Relaxed structures from a DFT study of these cases, among others:
- a parallel bilayer of SnSe2 on HfSe2 in AbC AbC stacking; sites lettered from the bottom, anions in capitals, strained to a common lattice
- a parallel bilayer of SnSe2 on HfSe2 in AbC BcA stacking; sites lettered from the bottom, anions in capitals, strained to a common lattice
- a parallel bilayer of SnSe2 on HfSe2 midway between AbC AbC and AbC BcA stacking; sites lettered from the bottom, anions in capitals, strained to a common lattice
- a parallel bilayer of SnSe2 on HfSe2 in AbC CaB stacking; sites lettered from the bottom, anions in capitals, strained to a common lattice
- a parallel bilayer of SnSe2 on HfSe2 sliding from AbC AbC to AbC BcA stacking; sites lettered from the bottom, anions in capitals, strained to a common lattice
- a parallel bilayer of SnSe2 on HfSe2 with its upper layer shifted 1/6 of the cell's long diagonal from AbC CaB stacking; sites lettered from the bottom, anions in capitals, strained to a common lattice
- a parallel bilayer of SnSe2 on HfSe2 with its upper layer shifted 5/12 of the cell's long diagonal from AbC CaB stacking; sites lettered from the bottom, anions in capitals, strained to a common lattice
- a parallel bilayer of SnSe2 on HfSe2 with its upper layer shifted 7/12 of the cell's long diagonal from AbC CaB stacking; sites lettered from the bottom, anions in capitals, strained to a common lattice

They can include metastable forms, forms that only their symmetry keeps from distorting, and reference structures, such as a clean host or a free molecule. Many lattices were held, and may come from another functional.

A free-standing sheet (1 Hf and 2 Se atoms), relaxed in r2SCAN+rVV10:
3
Lattice="3.2744 -1.8905 0 3.2744 1.8905 0 0 0 18" pbc="T T F"
Se 0 0 7.455
Hf 2.183 0 9
Se 4.366 0 10.545

A free-standing sheet (1 Hf, 4 Se and 1 Sn atoms), relaxed in r2SCAN+rVV10:
6
Lattice="3.2744 -1.8905 0 3.2744 1.8905 0 0 0 24" pbc="T T F"
Se 0 0 6.972
Hf 2.183 0 8.517
Se 4.366 0 10.061
Se 4.366 0 13.845
Sn 0 0 15.438
Se 2.183 0 17.03

A free-standing sheet (1 Hf, 4 Se and 1 Sn atoms), relaxed in r2SCAN+rVV10 with the layers' lateral shift held:
6
Lattice="3.2744 -1.8905 0 3.2744 1.8905 0 0 0 24" pbc="T T F"
Se 0.001 0 7.108
Hf 2.186 0 8.653
Se 4.362 0 10.197
Se 5.469 0 13.708
Sn 1.087 0 15.302
Se 3.267 0 16.893

A free-standing sheet (1 Hf, 4 Se and 1 Sn atoms), relaxed in r2SCAN+rVV10:
6
Lattice="3.2744 -1.8905 0 3.2744 1.8905 0 0 0 24" pbc="T T F"
Se 0 0 7.297
Hf 2.183 0 8.841
Se 4.366 0 10.387
Se 0 0 13.52
Sn 2.183 0 15.113
Se 4.366 0 16.704

A free-standing sheet (1 Hf, 4 Se and 1 Sn atoms), relaxed in r2SCAN+rVV10 with the layers' lateral shift held:
6
Lattice="3.2744 -1.8905 0 3.2744 1.8905 0 0 0 24" pbc="T T F"
Se -0.001 0 7.261
Hf 2.182 0 8.806
Se 4.368 0 10.351
Se 0.537 0 13.555
Sn 2.732 0 15.148
Se 4.917 0 16.74

A free-standing sheet (1 Hf, 4 Se and 1 Sn atoms), relaxed in r2SCAN+rVV10 with the layers' lateral shift held:
6
Lattice="3.2744 -1.8905 0 3.2744 1.8905 0 0 0 24" pbc="T T F"
Se 0 0 7.224
Hf 2.182 0 8.768
Se 4.367 0 10.314
Se 1.085 0 13.593
Sn 3.277 0 15.186
Se 5.461 0 16.777

A free-standing sheet (1 Hf, 4 Se and 1 Sn atoms), relaxed in r2SCAN+rVV10 with the layers' lateral shift held:
6
Lattice="3.2744 -1.8905 0 3.2744 1.8905 0 0 0 24" pbc="T T F"
Se 0.001 0 7.232
Hf 2.183 0 8.775
Se 4.365 0 10.321
Se 1.637 0 13.586
Sn 3.82 0 15.179
Se 6.004 0 16.769

A free-standing sheet (1 Hf, 4 Se and 1 Sn atoms), relaxed in r2SCAN+rVV10:
6
Lattice="3.2744 -1.8905 0 3.2744 1.8905 0 0 0 24" pbc="T T F"
Se 0 0 7.253
Hf 2.183 0 8.797
Se 4.366 0 10.343
Se 2.183 0 13.564
Sn 4.366 0 15.157
Se 0 0 16.748

A free-standing sheet (1 Hf, 4 Se and 1 Sn atoms), relaxed in r2SCAN+rVV10 with the layers' lateral shift held:
6
Lattice="3.2744 -1.8905 0 3.2744 1.8905 0 0 0 24" pbc="T T F"
Se 6.547 0 7.098
Hf 2.182 0 8.642
Se 4.369 0 10.187
Se 3.267 0 13.719
Sn 5.46 0 15.312
Se 1.096 0 16.904

A free-standing sheet (2 Se and 1 Sn atoms), relaxed in rev-vdW-DF2:
3
Lattice="3.3009 -1.9192 0 3.3009 1.9192 0 0 0 18" pbc="T T F"
Se 6.601 0 7.392
Sn 2.201 0 9
Se 4.402 0 10.608

A free-standing sheet (1 Hf and 2 Se atoms), relaxed in rev-vdW-DF2:
3
Lattice="3.2765 -1.8917 0 3.2765 1.8917 0 0 0 18" pbc="T T F"
Se 0 0 7.44
Hf 2.184 0 9
Se 4.369 0 10.56

A free-standing sheet (2 Se and 1 Sn atoms), relaxed in rev-vdW-DF2:
3
Lattice="3.2765 -1.8917 0 3.2765 1.8917 0 0 0 18" pbc="T T F"
Se 0 0 7.378
Sn 2.184 0 9
Se 4.369 0 10.622

A free-standing sheet (1 Hf, 4 Se and 1 Sn atoms), relaxed in rev-vdW-DF2:
6
Lattice="3.2765 -1.8917 0 3.2765 1.8917 0 0 0 24" pbc="T T F"
Se 0 0 6.985
Hf 2.184 0 8.546
Se 4.369 0 10.105
Se 4.369 0 13.768
Sn 0 0 15.394
Se 2.184 0 17.017

A free-standing sheet (1 Hf, 4 Se and 1 Sn atoms), relaxed in rev-vdW-DF2 with the layers' lateral shift held:
6
Lattice="3.2765 -1.8917 0 3.2765 1.8917 0 0 0 24" pbc="T T F"
Se 0.001 0 7.121
Hf 2.187 0 8.681
Se 4.364 0 10.242
Se 5.476 0 13.632
Sn 1.087 0 15.259
Se 3.266 0 16.881

A free-standing sheet (1 Hf, 4 Se and 1 Sn atoms), relaxed in rev-vdW-DF2:
6
Lattice="3.2765 -1.8917 0 3.2765 1.8917 0 0 0 24" pbc="T T F"
Se 0 0 7.307
Hf 2.184 0 8.867
Se 4.369 0 10.431
Se 0 0 13.447
Sn 2.184 0 15.071
Se 4.369 0 16.693

A free-standing sheet (1 Hf, 4 Se and 1 Sn atoms), relaxed in rev-vdW-DF2 with the layers' lateral shift held:
6
Lattice="3.2765 -1.8917 0 3.2765 1.8917 0 0 0 24" pbc="T T F"
Se 0 0 7.273
Hf 2.183 0 8.833
Se 4.371 0 10.396
Se 0.535 0 13.48
Sn 2.734 0 15.105
Se 4.922 0 16.727

A free-standing sheet (1 Hf, 4 Se and 1 Sn atoms), relaxed in rev-vdW-DF2 with the layers' lateral shift held:
6
Lattice="3.2765 -1.8917 0 3.2765 1.8917 0 0 0 24" pbc="T T F"
Se 0 0 7.234
Hf 2.183 0 8.793
Se 4.37 0 10.356
Se 1.083 0 13.52
Sn 3.279 0 15.146
Se 5.467 0 16.767

A free-standing sheet (1 Hf, 4 Se and 1 Sn atoms), relaxed in rev-vdW-DF2 with the layers' lateral shift held:
6
Lattice="3.2765 -1.8917 0 3.2765 1.8917 0 0 0 24" pbc="T T F"
Se 0.001 0 7.234
Hf 2.184 0 8.793
Se 4.368 0 10.357
Se 1.636 0 13.519
Sn 3.823 0 15.145
Se 6.008 0 16.766

A free-standing sheet (1 Hf, 4 Se and 1 Sn atoms), relaxed in rev-vdW-DF2:
6
Lattice="3.2765 -1.8917 0 3.2765 1.8917 0 0 0 24" pbc="T T F"
Se 0 0 7.252
Hf 2.184 0 8.811
Se 4.369 0 10.375
Se 2.184 0 13.502
Sn 4.369 0 15.127
Se 0 0 16.748

A free-standing sheet (1 Hf, 4 Se and 1 Sn atoms), relaxed in rev-vdW-DF2 with the layers' lateral shift held:
6
Lattice="3.2765 -1.8917 0 3.2765 1.8917 0 0 0 24" pbc="T T F"
Se 6.551 0 7.104
Hf 2.184 0 8.664
Se 4.371 0 10.225
Se 3.269 0 13.649
Sn 5.464 0 15.276
Se 1.097 0 16.898

A free-standing sheet (2 Se and 1 Sn atoms), relaxed in optB86b-vdW:
3
Lattice="3.2944 -1.9155 0 3.2944 1.9155 0 0 0 18" pbc="T T F"
Se 6.588 0 7.391
Sn 2.196 0 9
Se 4.394 0 10.609

A free-standing sheet (1 Hf and 2 Se atoms), relaxed in optB86b-vdW:
3
Lattice="3.2709 -1.8885 0 3.2709 1.8885 0 0 0 18" pbc="T T F"
Se 0 0 7.437
Hf 2.181 0 9
Se 4.361 0 10.563

A free-standing sheet (2 Se and 1 Sn atoms), relaxed in optB86b-vdW:
3
Lattice="3.2709 -1.8885 0 3.2709 1.8885 0 0 0 18" pbc="T T F"
Se 0 0 7.379
Sn 2.181 0 9
Se 4.361 0 10.621

A free-standing sheet (1 Hf, 4 Se and 1 Sn atoms), relaxed in optB86b-vdW:
6
Lattice="3.2709 -1.8885 0 3.2709 1.8885 0 0 0 24" pbc="T T F"
Se 0 0 6.982
Hf 2.181 0 8.545
Se 4.361 0 10.108
Se 4.361 0 13.771
Sn 0 0 15.397
Se 2.181 0 17.02

A free-standing sheet (1 Hf, 4 Se and 1 Sn atoms), relaxed in optB86b-vdW with the layers' lateral shift held:
6
Lattice="3.2709 -1.8885 0 3.2709 1.8885 0 0 0 24" pbc="T T F"
Se 0.002 0 7.117
Hf 2.183 0 8.68
Se 4.357 0 10.243
Se 5.467 0 13.636
Sn 1.085 0 15.263
Se 3.261 0 16.885

A free-standing sheet (1 Hf, 4 Se and 1 Sn atoms), relaxed in optB86b-vdW:
6
Lattice="3.2709 -1.8885 0 3.2709 1.8885 0 0 0 24" pbc="T T F"
Se 0 0 7.3
Hf 2.181 0 8.863
Se 4.361 0 10.43
Se 0 0 13.453
Sn 2.181 0 15.077
Se 4.361 0 16.699

A free-standing sheet (1 Hf, 4 Se and 1 Sn atoms), relaxed in optB86b-vdW with the layers' lateral shift held:
6
Lattice="3.2709 -1.8885 0 3.2709 1.8885 0 0 0 24" pbc="T T F"
Se -0.001 0 7.268
Hf 2.179 0 8.831
Se 4.363 0 10.396
Se 0.534 0 13.485
Sn 2.729 0 15.11
Se 4.914 0 16.732

A free-standing sheet (1 Hf, 4 Se and 1 Sn atoms), relaxed in optB86b-vdW with the layers' lateral shift held:
6
Lattice="3.2709 -1.8885 0 3.2709 1.8885 0 0 0 24" pbc="T T F"
Se 0 0 7.228
Hf 2.179 0 8.791
Se 4.362 0 10.356
Se 1.082 0 13.525
Sn 3.274 0 15.151
Se 5.457 0 16.773

A free-standing sheet (1 Hf, 4 Se and 1 Sn atoms), relaxed in optB86b-vdW with the layers' lateral shift held:
6
Lattice="3.2709 -1.8885 0 3.2709 1.8885 0 0 0 24" pbc="T T F"
Se 0.001 0 7.229
Hf 2.18 0 8.791
Se 4.361 0 10.357
Se 1.634 0 13.525
Sn 3.816 0 15.151
Se 5.998 0 16.772

A free-standing sheet (1 Hf, 4 Se and 1 Sn atoms), relaxed in optB86b-vdW:
6
Lattice="3.2709 -1.8885 0 3.2709 1.8885 0 0 0 24" pbc="T T F"
Se 0 0 7.247
Hf 2.181 0 8.809
Se 4.361 0 10.375
Se 2.181 0 13.507
Sn 4.361 0 15.133
Se 0 0 16.753

A free-standing sheet (1 Hf, 4 Se and 1 Sn atoms), relaxed in optB86b-vdW with the layers' lateral shift held:
6
Lattice="3.2709 -1.8885 0 3.2709 1.8885 0 0 0 24" pbc="T T F"
Se 6.54 0 7.1
Hf 2.18 0 8.663
Se 4.364 0 10.226
Se 3.263 0 13.653
Sn 5.454 0 15.279
Se 1.096 0 16.902

A free-standing sheet (2 Se and 1 Sn atoms), relaxed in LDA:
3
Lattice="3.2431 -1.8856 0 3.2431 1.8856 0 0 0 18" pbc="T T F"
Se 6.484 0 7.413
Sn 2.162 0 9
Se 4.326 0 10.587

A free-standing sheet (1 Hf and 2 Se atoms), relaxed in LDA:
3
Lattice="3.2228 -1.8607 0 3.2228 1.8607 0 0 0 18" pbc="T T F"
Se 0 0 7.455
Hf 2.149 0 9
Se 4.297 0 10.545

A free-standing sheet (2 Se and 1 Sn atoms), relaxed in LDA:
3
Lattice="3.2228 -1.8607 0 3.2228 1.8607 0 0 0 18" pbc="T T F"
Se 0 0 7.401
Sn 2.149 0 9
Se 4.297 0 10.599

A free-standing sheet (1 Hf, 4 Se and 1 Sn atoms), relaxed in LDA:
6
Lattice="3.2228 -1.8607 0 3.2228 1.8607 0 0 0 24" pbc="T T F"
Se 0 0 7.074
Hf 2.149 0 8.619
Se 4.297 0 10.164
Se 4.297 0 13.722
Sn 0 0 15.328
Se 2.149 0 16.928

A free-standing sheet (1 Hf, 4 Se and 1 Sn atoms), relaxed in LDA with the layers' lateral shift held:
6
Lattice="3.2228 -1.8607 0 3.2228 1.8607 0 0 0 24" pbc="T T F"
Se 0.001 0 7.219
Hf 2.151 0 8.763
Se 4.294 0 10.31
Se 5.385 0 13.577
Sn 1.07 0 15.183
Se 3.213 0 16.783

A free-standing sheet (1 Hf, 4 Se and 1 Sn atoms), relaxed in LDA:
6
Lattice="3.2228 -1.8607 0 3.2228 1.8607 0 0 0 24" pbc="T T F"
Se 0 0 7.42
Hf 2.149 0 8.964
Se 4.297 0 10.516
Se 0 0 13.376
Sn 2.149 0 14.98
Se 4.297 0 16.58

A free-standing sheet (1 Hf, 4 Se and 1 Sn atoms), relaxed in LDA with the layers' lateral shift held:
6
Lattice="3.2228 -1.8607 0 3.2228 1.8607 0 0 0 24" pbc="T T F"
Se 0 0 7.386
Hf 2.147 0 8.93
Se 4.299 0 10.481
Se 0.525 0 13.409
Sn 2.689 0 15.015
Se 4.842 0 16.615

A free-standing sheet (1 Hf, 4 Se and 1 Sn atoms), relaxed in LDA with the layers' lateral shift held:
6
Lattice="3.2228 -1.8607 0 3.2228 1.8607 0 0 0 24" pbc="T T F"
Se 0.001 0 7.342
Hf 2.147 0 8.885
Se 4.298 0 10.435
Se 1.064 0 13.453
Sn 3.226 0 15.06
Se 5.378 0 16.66

A free-standing sheet (1 Hf, 4 Se and 1 Sn atoms), relaxed in LDA with the layers' lateral shift held:
6
Lattice="3.2228 -1.8607 0 3.2228 1.8607 0 0 0 24" pbc="T T F"
Se 0.001 0 7.34
Hf 2.147 0 8.883
Se 4.297 0 10.434
Se 1.608 0 13.456
Sn 3.761 0 15.062
Se 5.911 0 16.661

A free-standing sheet (1 Hf, 4 Se and 1 Sn atoms), relaxed in LDA:
6
Lattice="3.2228 -1.8607 0 3.2228 1.8607 0 0 0 24" pbc="T T F"
Se 0 0 7.358
Hf 2.149 0 8.9
Se 4.297 0 10.452
Se 2.149 0 13.438
Sn 4.297 0 15.045
Se 0 0 16.643

A free-standing sheet (1 Hf, 4 Se and 1 Sn atoms), relaxed in LDA with the layers' lateral shift held:
6
Lattice="3.2228 -1.8607 0 3.2228 1.8607 0 0 0 24" pbc="T T F"
Se 6.444 0 7.199
Hf 2.149 0 8.743
Se 4.298 0 10.29
Se 3.217 0 13.597
Sn 5.374 0 15.203
Se 1.078 0 16.803

A free-standing sheet (1 Hf, 4 Se and 1 Sn atoms), relaxed in r2SCAN+rVV10 with the layers' lateral shift held:
6
Lattice="3.2744 -1.8905 0 3.2744 1.8905 0 0 0 24" pbc="T T F"
Se 3.275 1.888 7.179
Hf 2.182 -0.001 8.723
Se 4.367 0.004 10.268
Se 1.087 0.462 13.637
Sn 3.276 0.476 15.23
Se 5.46 0.48 16.821
